Monoclinic Zr2Ta2NbFe from first principles

This crystal was modelled from Zr2Nb3Fe (R-3m; itself a constructed crystal) by replacing 66.7% of the Nb by Ta in an ordered pattern.

Structure relaxed by r2SCAN in the program VASP. Also run on that structure: the hybrid HSE06 (VASP). Relaxed separately: PBEsol (VASP) and the machine-learned potential MACE-MPA-0.

Computing times, on virtual CPUs of a shared Intel Xeon server
Method | k-points | One run
r2SCAN (VASP) | 8×8×8 | not given
r2SCAN (GPAW) | 8×8×8 | 7.5 min on 8 CPUs
PBEsol (VASP) | 8×8×8 | not given
HSE06 (VASP) | 6×6×6 | not given
MACE-MPA-0 | n/a | under 1 s on 1 CPU
One run is the wall time to compute the 6-atom cell from scratch, at fixed geometry with those k-points, plus any analysis of its bands, orbitals and charges, which differs between methods. HSE06 (VASP) takes its exact exchange from every second k-point along each axis.

The properties listed below are for a state with no moment on Fe. HSE06 tends to make a metal's bands too wide and its moments too large, so a GGA is often nearer to measurement. The density of states is a broadened average over interpolated bands, and can be 20% or more from the value at the Fermi level itself.

{"space_group": "C2/m (No. 12)", "abc_angstrom": [8.774, 5.64, 5.21], "angles": [90, 120.09, 90], "sites": [["Fe", "2a", 0, 0, 0], ["Zr", "4i", 0.3752, 0, 0.6245], ["Ta", "4e", 0.25, 0.25, 0], ["Nb", "2c", 0, 0, 0.5]]}

At 0 K, MACE-MPA-0 finds no imaginary vibration in a supercell of 48 atoms.

Property | Method and value
Formation energy (eV/atom) | r2SCAN gives −0.015, PBEsol gives −0.102, MACE-MPA-0 gives −0.031
Volume per atom (Å³) | r2SCAN gives 18.59, PBEsol gives 18.10, MACE-MPA-0 gives 18.56
Bulk modulus (GPa) | MACE-MPA-0 gives 143
Density of states within 0.4 eV of E_F (states/eV per atom) | r2SCAN gives 0.80, HSE06 gives 0.56, PBEsol gives 0.87

It has no band gap in r2SCAN. It has none in HSE06 either.